Relaxed structures from a DFT study of As substituting for Si at the Σ7 (321)[-111] symmetric tilt grain boundary in diamond-cubic Si

They can include metastable forms and reference structures, such as a clean host or a free molecule. Learned potentials proposed many of the starting structures, and made any amorphous part.

A periodic cell (AsSi251), relaxed in r2SCAN:
252
Lattice="12.5729 -5.8805 0 3.1432 11.7609 0 0 0 30.6674" pbc="T T T"
Si 6.682 -1.775 0.156
Si 3.538 4.105 0.157
Si 12.968 4.105 0.155
Si 5.882 0.25 0.953
Si 2.739 6.131 0.953
Si 12.169 6.131 0.953
Si 3.561 0.426 1.089
Si 12.991 0.426 1.089
Si 9.848 6.307 1.089
Si 13.014 -3.336 1.233
Si 9.871 2.545 1.232
Si 6.728 8.426 1.233
Si 2.777 2.523 1.686
Si 12.207 2.523 1.685
Si 9.064 8.403 1.685
Si 9.794 -1.375 2.039
Si 6.651 4.506 2.039
Si 3.508 10.386 2.039
Si 12.126 -1.382 2.208
Si 8.983 4.499 2.208
Si 5.84 10.379 2.208
Si 12.256 -5.077 2.734
Si 9.113 0.803 2.733
Si 5.97 6.684 2.734
Si 6.787 0.821 2.989
Si 3.644 6.702 2.99
Si 13.074 6.701 2.989
Si 9.045 -2.965 3.616
Si 5.902 2.915 3.616
Si 2.759 8.796 3.617
Si 6.698 -2.933 3.809
Si 3.555 2.947 3.81
Si 12.984 2.947 3.809
Si 3.555 -0.886 4.37
Si 12.985 -0.887 4.37
Si 5.926 -0.825 4.442
Si 9.842 4.994 4.37
Si 2.783 5.055 4.442
Si 12.212 5.055 4.442
Si 0.432 1.222 4.998
Si 9.862 1.222 4.997
Si 6.718 7.103 4.998
Si 2.772 1.205 5.154
Si 12.202 1.205 5.153
Si 9.058 7.086 5.153
Si 12.217 -2.574 5.804
Si 9.856 -2.53 5.786
Si 9.074 3.306 5.804
Si 6.713 3.35 5.786
Si 3.57 9.231 5.787
Si 5.93 9.187 5.805
Si 9.066 -0.438 6.512
Si 5.923 5.443 6.513
Si 15.352 5.443 6.514
Si 6.707 -0.413 6.601
Si 3.564 5.467 6.602
Si 12.993 5.467 6.602
Si 9.059 -4.184 7.272
Si 3.561 1.644 7.327
Si 12.991 1.643 7.326
Si 5.917 1.697 7.273
Si 9.847 7.524 7.326
Si 2.773 7.577 7.274
Si 5.921 -2.115 8.023
Si 12.998 -2.148 7.991
Si 9.854 3.732 7.99
Si 2.779 3.765 8.024
Si 12.208 3.764 8.023
Si 6.711 9.614 7.992
Si 0.419 -0.041 8.727
Si 9.849 -0.041 8.726
Si 6.705 5.839 8.726
Si 2.78 -0.059 8.755
Si 12.21 -0.061 8.754
Si 9.066 5.82 8.752
Si 9.843 -3.757 9.443
Si 12.202 -3.826 9.43
Si 6.7 2.125 9.443
Si 9.059 2.054 9.43
Si 5.917 7.934 9.431
Si 3.558 8.004 9.445
Si 6.697 -1.678 10.202
Si 9.046 -1.684 10.246
Si 3.557 4.203 10.203
Si 5.906 4.197 10.25
Si 12.986 4.199 10.203
Si 2.763 10.076 10.249
Si 3.575 0.362 10.934
Si 13.007 0.361 10.931
Si 5.933 0.462 10.901
Si 9.861 6.241 10.93
Si 2.793 6.342 10.905
Si 12.22 6.339 10.899
Si 12.975 -3.42 11.604
Si 2.772 2.467 11.586
Si 9.832 2.462 11.603
Si 12.202 2.462 11.585
Si 6.688 8.34 11.605
Si 9.059 8.343 11.583
Si 12.147 -1.338 12.341
Si 9.009 4.542 12.344
Si 5.869 10.421 12.346
Si 9.823 -1.266 12.476
Si 6.684 4.615 12.48
Si 3.543 10.492 12.479
Si 6.718 0.929 13.081
Si 3.582 6.806 13.086
Si 13.012 6.801 13.077
Si 12.226 -5.024 13.169
Si 9.077 0.861 13.168
Si 5.942 6.74 13.176
Si 6.841 -2.997 13.682
Si 3.691 2.891 13.688
Si 13.131 2.878 13.685
Si 9.127 -2.907 14.044
Si 5.978 2.983 14.055
Si 2.841 8.86 14.056
Si 5.898 -0.94 14.179
Si 2.738 4.949 14.192
Si 12.184 4.935 14.18
Si 3.629 -1.653 14.458
Si 13.043 -1.671 14.453
Si 9.912 4.233 14.456
Si 13.006 -3.967 15.164
Si 9.852 1.928 15.159
Si 6.722 7.805 15.167
Si 2.742 1.774 15.491
Si 12.157 1.793 15.5
Si 9.033 7.661 15.491
Si 13.008 -0.231 16.25
Si 3.542 -0.249 16.287
Si 9.827 5.634 16.289
Si 5.864 -0.422 16.421
Si 2.739 5.453 16.441
Si 12.148 5.46 16.42
Si 8.988 -2.553 16.551
Si 5.849 3.338 16.564
Si 2.701 9.225 16.563
Si 6.651 -2.514 17.024
Si 3.515 3.352 17.02
Si 12.941 3.369 17.02
Si 12.197 -4.51 17.364
Si 9.056 1.396 17.368
Si 5.925 7.258 17.374
Si 9.869 -4.497 17.548
Si 6.726 1.381 17.546
Si 3.595 7.274 17.542
Si 9.666 -0.793 18.063
Si 6.597 5.08 18.071
Si 3.458 10.961 18.077
Si 2.64 -0.819 18.325
As 12.064 -0.816 18.332
Si 8.922 5.065 18.326
Si 12.988 -2.977 18.974
Si 9.805 2.972 18.955
Si 6.67 8.848 18.952
Si 2.754 2.935 19.148
Si 12.148 2.947 19.136
Si 9.017 8.813 19.145
Si 5.875 0.885 19.708
Si 2.749 6.762 19.701
Si 12.153 6.764 19.707
Si 3.503 0.82 19.781
Si 12.958 0.877 19.824
Si 9.785 6.707 19.78
Si 8.996 -1.227 20.348
Si 5.858 4.658 20.334
Si 15.28 4.657 20.334
Si 6.655 -1.206 20.486
Si 3.521 4.675 20.497
Si 12.943 4.675 20.495
Si 9.782 -3.311 21.144
Si 12.139 -3.35 21.137
Si 8.998 2.532 21.124
Si 6.64 2.574 21.142
Si 5.86 8.408 21.12
Si 3.496 8.457 21.144
Si 0.366 0.434 21.846
Si 6.65 6.318 21.85
Si 2.723 0.412 21.94
Si 9.788 0.441 21.852
Si 9.007 6.293 21.939
Si 12.142 0.402 21.954
Si 12.948 -1.7 22.617
Si 9.796 4.184 22.611
Si 6.657 10.063 22.608
Si 5.869 -1.646 22.661
Si 2.729 4.234 22.667
Si 12.151 4.235 22.664
Si 9.002 -3.735 23.331
Si 5.861 2.147 23.328
Si 2.719 8.026 23.328
Si 3.509 2.111 23.362
Si 12.939 2.117 23.358
Si 9.792 7.994 23.36
Si 9.008 0.039 24.066
Si 6.647 0.059 24.089
Si 3.507 5.94 24.093
Si 5.867 5.92 24.063
Si 12.934 5.939 24.09
Si 15.295 5.922 24.061
Si 9.799 -2.055 24.767
Si 12.156 -2.127 24.785
Si 6.655 3.826 24.766
Si 9.013 3.755 24.781
Si 5.872 9.635 24.779
Si 3.514 9.708 24.765
Si 2.729 1.677 25.541
Si 12.157 1.676 25.539
Si 9.015 7.558 25.54
Si 12.953 -4.199 25.587
Si 9.809 1.684 25.587
Si 6.666 7.563 25.586
Si 3.493 -0.463 26.238
Si 12.923 -0.462 26.24
Si 9.779 5.418 26.238
Si 5.851 -0.361 26.267
Si 2.708 5.52 26.269
Si 12.137 5.52 26.267
Si 6.654 -2.463 26.92
Si 9.024 -2.461 26.94
Si 3.511 3.417 26.92
Si 5.882 3.42 26.939
Si 12.941 3.417 26.917
Si 2.739 9.301 26.938
Si 9.846 -4.542 27.681
Si 6.703 1.339 27.681
Si 3.56 7.221 27.681
Si 12.171 -4.614 27.816
Si 9.028 1.266 27.816
Si 5.885 7.147 27.816
Si 2.701 -0.926 28.417
Si 12.13 -0.926 28.418
Si 8.987 4.954 28.417
Si 9.772 -0.86 28.508
Si 6.629 5.021 28.508
Si 3.486 10.901 28.507
Si 2.583 2.998 29.018
Si 12.012 2.998 29.016
Si 8.869 8.879 29.018
Si 12.872 -2.978 29.39
Si 9.729 2.903 29.389
Si 6.586 8.783 29.39
Si 3.527 0.942 29.514
Si 12.957 0.942 29.514
Si 9.813 6.823 29.514
Si 5.797 1.655 29.792
Si 2.654 7.536 29.792
Si 12.083 7.535 29.792
Si 8.991 -1.922 30.501
Si 5.848 3.959 30.5
Si 2.704 9.84 30.5

A periodic cell (AsSi251, net moment 1 μB), relaxed in r2SCAN:
252
Lattice="12.5729 -5.8805 0 3.1432 11.7609 0 0 0 30.6674" pbc="T T T"
Si 6.676 -1.774 0.157
Si 3.534 4.106 0.157
Si 12.963 4.109 0.154
Si 5.88 0.252 0.955
Si 2.737 6.132 0.954
Si 12.166 6.133 0.955
Si 3.559 0.427 1.093
Si 12.989 0.431 1.092
Si 9.845 6.309 1.092
Si 13.012 -3.333 1.234
Si 9.869 2.548 1.233
Si 6.725 8.427 1.234
Si 2.775 2.523 1.687
Si 12.205 2.528 1.684
Si 9.061 8.405 1.688
Si 9.792 -1.373 2.038
Si 6.649 4.507 2.039
Si 3.506 10.388 2.038
Si 12.124 -1.379 2.205
Si 8.981 4.501 2.21
Si 5.838 10.38 2.21
Si 12.256 -5.075 2.733
Si 9.113 0.806 2.733
Si 5.97 6.685 2.734
Si 6.788 0.824 2.989
Si 3.645 6.704 2.987
Si 13.074 6.705 2.989
Si 9.046 -2.962 3.617
Si 5.903 2.918 3.617
Si 2.76 8.799 3.614
Si 6.699 -2.93 3.81
Si 3.556 2.95 3.808
Si 12.986 2.954 3.806
Si 3.559 -0.883 4.369
Si 12.988 -0.881 4.363
Si 5.929 -0.822 4.442
Si 9.844 4.998 4.37
Si 2.785 5.058 4.438
Si 12.214 5.06 4.442
Si 0.436 1.226 4.994
Si 9.866 1.227 4.995
Si 6.723 7.106 4.996
Si 12.206 1.211 5.146
Si 2.776 1.208 5.153
Si 9.062 7.089 5.154
Si 12.222 -2.568 5.795
Si 9.861 -2.525 5.785
Si 9.079 3.31 5.804
Si 6.719 3.354 5.785
Si 3.576 9.236 5.781
Si 5.937 9.191 5.802
Si 9.073 -0.432 6.512
Si 5.93 5.447 6.512
Si 15.359 5.447 6.509
Si 6.714 -0.408 6.6
Si 3.571 5.472 6.595
Si 12.999 5.473 6.601
Si 9.066 -4.178 7.272
Si 3.568 1.649 7.324
Si 5.924 1.701 7.273
Si 13 1.653 7.314
Si 9.855 7.529 7.325
Si 2.783 7.581 7.265
Si 5.931 -2.11 8.022
Si 13.007 -2.139 7.975
Si 9.863 3.736 7.989
Si 2.788 3.772 8.017
Si 12.217 3.77 8.022
Si 6.72 9.618 7.988
Si 12.222 -0.05 8.736
Si 0.428 -0.036 8.72
Si 9.861 -0.034 8.723
Si 6.717 5.845 8.724
Si 2.789 -0.055 8.75
Si 9.078 5.824 8.753
Si 9.852 -3.751 9.443
Si 12.21 -3.819 9.41
Si 6.71 2.129 9.443
Si 9.07 2.058 9.43
Si 5.929 7.939 9.426
Si 3.57 8.006 9.433
Si 6.715 -1.67 10.199
Si 9.063 -1.676 10.247
Si 3.572 4.212 10.193
Si 5.919 4.203 10.248
Si 12.996 4.206 10.203
Si 2.772 10.077 10.239
Si 3.586 0.368 10.928
Si 13.017 0.377 10.91
Si 5.945 0.467 10.901
Si 9.873 6.241 10.933
Si 12.233 6.345 10.903
Si 2.806 6.351 10.898
Si 12.991 -3.394 11.576
Si 2.784 2.477 11.569
Si 9.841 2.463 11.603
Si 12.212 2.469 11.585
Si 6.72 8.349 11.592
Si 9.085 8.351 11.579
Si 12.153 -1.321 12.305
Si 9.018 4.54 12.35
Si 5.885 10.424 12.338
Si 9.831 -1.262 12.482
Si 6.691 4.614 12.483
Si 3.56 10.489 12.467
Si 12.231 -5.02 13.086
Si 6.729 0.927 13.084
Si 13.018 6.808 13.087
Si 3.63 6.851 13.061
Si 9.089 0.865 13.174
Si 5.975 6.756 13.159
Si 6.853 -3 13.687
Si 3.687 2.907 13.671
Si 13.142 2.879 13.685
Si 9.136 -2.898 14.063
Si 5.975 2.975 14.056
Si 2.852 8.875 14.06
Si 5.904 -0.943 14.181
Si 12.199 4.936 14.187
Si 2.814 4.996 14.165
Si 13.134 -1.547 14.377
Si 3.633 -1.656 14.454
Si 9.926 4.225 14.46
As 12.948 -3.911 15.168
Si 9.869 1.921 15.168
Si 6.728 7.803 15.167
Si 2.738 1.802 15.483
Si 12.179 1.773 15.491
Si 9.035 7.654 15.491
Si 12.978 -0.257 16.281
Si 3.501 -0.248 16.279
Si 9.83 5.627 16.29
Si 5.836 -0.421 16.422
Si 2.725 5.462 16.417
Si 12.15 5.45 16.429
Si 8.983 -2.547 16.572
Si 5.829 3.327 16.568
Si 2.696 9.213 16.578
Si 6.639 -2.519 17.02
Si 3.489 3.367 17.031
Si 12.934 3.355 17.026
Si 9.057 1.37 17.372
Si 5.915 7.251 17.372
Si 12.184 -4.575 17.515
Si 6.721 1.376 17.544
Si 9.859 -4.508 17.562
Si 3.583 7.261 17.554
Si 9.74 -0.807 18.071
Si 6.59 5.072 18.07
Si 3.45 10.908 18.127
Si 2.634 -0.83 18.332
Si 12.067 -0.838 18.318
Si 8.918 5.051 18.323
Si 12.95 -2.921 18.986
Si 9.804 2.958 18.953
Si 6.666 8.837 18.954
Si 12.153 2.921 19.147
Si 9.013 8.806 19.146
Si 2.724 2.927 19.156
Si 5.868 0.881 19.708
Si 2.725 6.758 19.715
Si 12.146 6.753 19.717
Si 3.498 0.818 19.78
Si 12.927 0.811 19.774
Si 9.775 6.695 19.783
Si 8.99 -1.229 20.336
Si 5.847 4.653 20.337
Si 15.276 4.625 20.375
Si 6.65 -1.212 20.491
Si 3.508 4.669 20.499
Si 12.935 4.661 20.496
Si 12.134 -3.355 21.145
Si 9.774 -3.314 21.144
Si 8.996 2.524 21.124
Si 6.635 2.569 21.143
Si 5.853 8.402 21.126
Si 3.493 8.428 21.17
Si 0.355 0.428 21.86
Si 2.715 0.406 21.941
Si 9.786 0.431 21.851
Si 12.145 0.404 21.937
Si 6.64 6.311 21.856
Si 8.997 6.286 21.944
Si 12.934 -1.701 22.626
Si 9.791 4.176 22.614
Si 6.649 10.057 22.612
Si 5.862 -1.649 22.664
Si 2.717 4.229 22.672
Si 12.146 4.228 22.668
Si 8.995 -3.737 23.331
Si 5.854 2.143 23.329
Si 2.71 8.009 23.347
Si 3.499 2.108 23.364
Si 12.928 2.105 23.362
Si 9.784 7.99 23.363
Si 9.002 0.037 24.065
Si 6.641 0.056 24.091
Si 3.497 5.927 24.107
Si 5.857 5.916 24.069
Si 12.927 5.936 24.092
Si 15.289 5.915 24.071
Si 9.79 -2.058 24.77
Si 12.149 -2.127 24.793
Si 6.648 3.822 24.77
Si 9.006 3.751 24.784
Si 5.863 9.632 24.782
Si 3.505 9.7 24.772
Si 2.722 1.673 25.544
Si 12.151 1.673 25.543
Si 9.008 7.556 25.543
Si 12.945 -4.201 25.593
Si 9.801 1.679 25.59
Si 6.658 7.56 25.59
Si 3.485 -0.467 26.241
Si 12.914 -0.465 26.249
Si 9.771 5.415 26.241
Si 5.844 -0.363 26.269
Si 2.699 5.511 26.28
Si 12.13 5.518 26.269
Si 6.647 -2.465 26.922
Si 9.017 -2.461 26.943
Si 3.504 3.41 26.927
Si 5.874 3.417 26.943
Si 12.933 3.416 26.919
Si 2.731 9.298 26.944
Si 9.838 -4.542 27.684
Si 6.695 1.337 27.684
Si 3.552 7.217 27.686
Si 12.164 -4.615 27.822
Si 9.021 1.266 27.82
Si 5.878 7.146 27.82
Si 2.694 -0.928 28.42
Si 12.123 -0.925 28.426
Si 8.981 4.955 28.42
Si 9.765 -0.859 28.511
Si 6.622 5.02 28.509
Si 3.479 10.901 28.51
Si 2.575 2.995 29.023
Si 12.005 3 29.018
Si 8.861 8.88 29.02
Si 12.865 -2.979 29.395
Si 9.723 2.903 29.392
Si 6.579 8.782 29.393
Si 3.52 0.94 29.518
Si 12.95 0.946 29.517
Si 9.806 6.824 29.517
Si 5.79 1.655 29.794
Si 2.648 7.537 29.795
Si 12.076 7.537 29.794
Si 8.984 -1.921 30.502
Si 5.842 3.959 30.502
Si 2.7 9.841 30.502

A periodic cell (AsSi251, net moment 1 μB), relaxed in r2SCAN:
252
Lattice="12.5729 -5.8805 0 3.1432 11.7609 0 0 0 30.6674" pbc="T T T"
Si 6.67 -1.773 0.155
Si 3.528 4.106 0.155
Si 12.957 4.109 0.155
Si 5.872 0.252 0.949
Si 2.729 6.131 0.948
Si 12.157 6.133 0.951
Si 3.551 0.425 1.085
Si 12.981 0.429 1.089
Si 9.836 6.307 1.088
Si 13.006 -3.331 1.229
Si 9.861 2.545 1.228
Si 6.719 8.42 1.224
Si 2.768 2.521 1.68
Si 12.197 2.525 1.683
Si 9.054 8.403 1.682
Si 9.785 -1.377 2.037
Si 6.643 4.501 2.035
Si 3.499 10.384 2.029
Si 12.117 -1.381 2.206
Si 8.974 4.497 2.204
Si 5.831 10.372 2.195
Si 12.248 -5.078 2.717
Si 9.105 0.801 2.728
Si 5.963 6.679 2.726
Si 6.781 0.817 2.984
Si 3.638 6.697 2.981
Si 13.067 6.699 2.984
Si 9.039 -2.97 3.611
Si 5.897 2.91 3.611
Si 2.752 8.792 3.601
Si 6.692 -2.939 3.804
Si 3.551 2.939 3.8
Si 12.979 2.944 3.804
Si 3.552 -0.9 4.352
Si 12.981 -0.891 4.364
Si 5.921 -0.832 4.434
Si 2.779 5.047 4.428
Si 9.837 4.989 4.364
Si 12.207 5.052 4.436
Si 0.43 1.219 4.973
Si 9.858 1.215 4.989
Si 6.717 7.094 4.988
Si 2.769 1.188 5.13
Si 12.197 1.2 5.145
Si 9.056 7.08 5.149
Si 12.214 -2.584 5.793
Si 9.854 -2.539 5.778
Si 6.712 3.34 5.777
Si 9.071 3.299 5.796
Si 3.569 9.225 5.763
Si 5.929 9.178 5.791
Si 9.064 -0.447 6.502
Si 5.924 5.432 6.503
Si 15.351 5.44 6.48
Si 6.707 -0.424 6.592
Si 3.565 5.451 6.583
Si 12.993 5.461 6.593
Si 2.773 7.564 7.238
Si 9.061 -4.192 7.268
Si 3.566 1.616 7.296
Si 12.99 1.633 7.315
Si 5.921 1.686 7.265
Si 9.849 7.515 7.32
Si 13 -2.164 7.979
Si 5.925 -2.124 8.017
Si 2.782 3.729 7.983
Si 9.854 3.72 7.981
Si 12.206 3.754 8.01
Si 6.715 9.601 7.977
Si 2.787 -0.072 8.739
Si 9.848 -0.056 8.714
Si 12.206 -0.077 8.737
Si 0.426 -0.042 8.68
Si 6.712 5.825 8.715
Si 9.073 5.809 8.747
Si 9.849 -3.768 9.439
Si 12.207 -3.841 9.422
Si 9.07 2.04 9.424
Si 6.711 2.109 9.437
Si 5.923 7.92 9.413
Si 3.565 7.984 9.397
Si 3.569 4.145 10.15
Si 6.705 -1.689 10.198
Si 9.054 -1.695 10.246
Si 5.918 4.18 10.24
Si 12.985 4.188 10.188
Si 2.759 10.066 10.167
Si 2.784 6.273 10.787
Si 3.585 0.349 10.92
Si 13.003 0.33 10.913
Si 5.946 0.452 10.903
Si 9.872 6.228 10.925
Si 12.23 6.329 10.898
Si 12.983 -3.449 11.6
Si 2.78 2.448 11.578
Si 9.849 2.444 11.598
Si 12.224 2.443 11.579
Si 6.702 8.327 11.585
Si 9.071 8.332 11.579
Si 12.159 -1.365 12.344
Si 9.032 4.526 12.341
Si 5.877 10.405 12.325
Si 3.547 10.483 12.357
Si 9.832 -1.278 12.478
Si 6.702 4.601 12.475
Si 3.592 6.712 12.917
Si 6.735 0.92 13.087
Si 5.945 6.73 13.15
Si 13.022 6.802 13.077
Si 12.236 -5.057 13.172
Si 9.101 0.852 13.177
Si 6.838 -3.001 13.684
Si 3.703 2.887 13.679
Si 13.169 2.873 13.673
As 2.941 8.783 13.945
Si 9.125 -2.909 14.056
Si 5.988 2.977 14.054
Si 5.888 -0.944 14.181
Si 2.749 4.948 14.165
Si 12.238 4.932 14.192
Si 9.961 4.218 14.447
Si 13.058 -1.673 14.462
Si 3.609 -1.648 14.457
Si 13.013 -3.983 15.176
Si 9.912 1.917 15.165
Si 6.698 7.807 15.162
Si 2.75 1.789 15.496
Si 12.23 1.782 15.509
Si 9.013 7.652 15.483
Si 12.991 -0.259 16.29
Si 3.523 -0.247 16.295
Si 9.833 5.63 16.273
Si 5.849 -0.428 16.426
Si 2.741 5.5 16.408
Si 12.156 5.464 16.43
Si 8.979 -2.542 16.57
Si 5.845 3.344 16.567
Si 2.672 9.322 16.841
Si 6.639 -2.525 17.016
Si 3.509 3.392 17.014
Si 12.918 3.376 17.076
Si 12.205 -4.487 17.404
Si 9.07 1.385 17.37
Si 5.908 7.274 17.381
Si 6.732 1.384 17.535
Si 9.872 -4.488 17.554
Si 3.579 7.298 17.58
Si 9.745 -0.794 18.068
Si 6.597 5.093 18.069
Si 3.451 11.028 18.238
Si 12.072 -0.8 18.332
Si 8.925 5.07 18.317
Si 2.639 -0.798 18.352
Si 12.954 -2.889 18.966
Si 9.786 2.974 18.97
Si 6.665 8.861 18.96
Si 2.731 2.958 19.143
Si 9.012 8.824 19.146
Si 12.124 2.95 19.183
Si 5.878 0.904 19.708
Si 2.724 6.777 19.729
Si 12.153 6.782 19.716
Si 12.925 0.846 19.79
Si 3.51 0.852 19.784
Si 9.783 6.716 19.777
Si 8.993 -1.208 20.335
Si 5.846 4.673 20.337
Si 15.275 4.703 20.447
Si 6.653 -1.192 20.488
Si 3.507 4.687 20.507
Si 12.931 4.695 20.515
Si 9.78 -3.29 21.146
Si 12.141 -3.331 21.137
Si 8.984 2.544 21.137
Si 5.852 8.425 21.13
Si 6.629 2.589 21.15
Si 3.492 8.47 21.162
Si 2.718 0.434 21.947
Si 12.142 0.428 21.948
Si 0.358 0.478 21.923
Si 9.783 0.451 21.855
Si 6.641 6.331 21.854
Si 8.999 6.305 21.939
Si 12.933 -1.679 22.622
Si 9.786 4.197 22.619
Si 6.649 10.081 22.612
Si 5.861 -1.631 22.662
Si 2.716 4.245 22.676
Si 12.14 4.254 22.68
Si 8.995 -3.718 23.332
Si 5.848 2.161 23.335
Si 2.709 8.039 23.342
Si 3.497 2.127 23.376
Si 12.926 2.131 23.368
Si 9.784 8.008 23.36
Si 6.638 0.072 24.092
Si 8.999 0.053 24.067
Si 5.856 5.933 24.066
Si 15.286 5.949 24.112
Si 3.495 5.952 24.1
Si 12.924 5.959 24.104
Si 12.146 -2.112 24.791
Si 9.788 -2.041 24.772
Si 6.644 3.839 24.772
Si 9.001 3.768 24.787
Si 5.861 9.649 24.782
Si 3.503 9.722 24.777
Si 12.148 1.691 25.545
Si 9.005 7.57 25.54
Si 12.942 -4.175 25.622
Si 2.717 1.688 25.553
Si 9.798 1.695 25.59
Si 6.656 7.576 25.587
Si 3.482 -0.454 26.244
Si 12.91 -0.448 26.245
Si 9.766 5.43 26.243
Si 5.84 -0.351 26.268
Si 2.696 5.528 26.273
Si 12.123 5.533 26.275
Si 6.644 -2.453 26.92
Si 9.013 -2.45 26.943
Si 3.501 3.428 26.926
Si 5.87 3.43 26.943
Si 12.93 3.43 26.923
Si 2.727 9.31 26.945
Si 9.833 -4.53 27.687
Si 6.691 1.348 27.681
Si 3.548 7.228 27.683
Si 12.157 -4.601 27.838
Si 9.016 1.275 27.818
Si 5.873 7.154 27.815
Si 2.689 -0.921 28.42
Si 12.118 -0.917 28.422
Si 8.975 4.962 28.42
Si 9.76 -0.85 28.511
Si 6.618 5.03 28.51
Si 3.475 10.911 28.513
Si 2.569 3.004 29.019
Si 11.999 3.006 29.018
Si 8.857 8.885 29.016
Si 12.86 -2.966 29.401
Si 9.717 2.909 29.39
Si 6.574 8.787 29.388
Si 3.515 0.948 29.512
Si 12.944 0.951 29.515
Si 9.8 6.83 29.515
Si 5.785 1.659 29.79
Si 2.642 7.539 29.792
Si 12.069 7.542 29.795
Si 8.979 -1.916 30.501
Si 5.837 3.962 30.499
Si 2.692 9.842 30.498
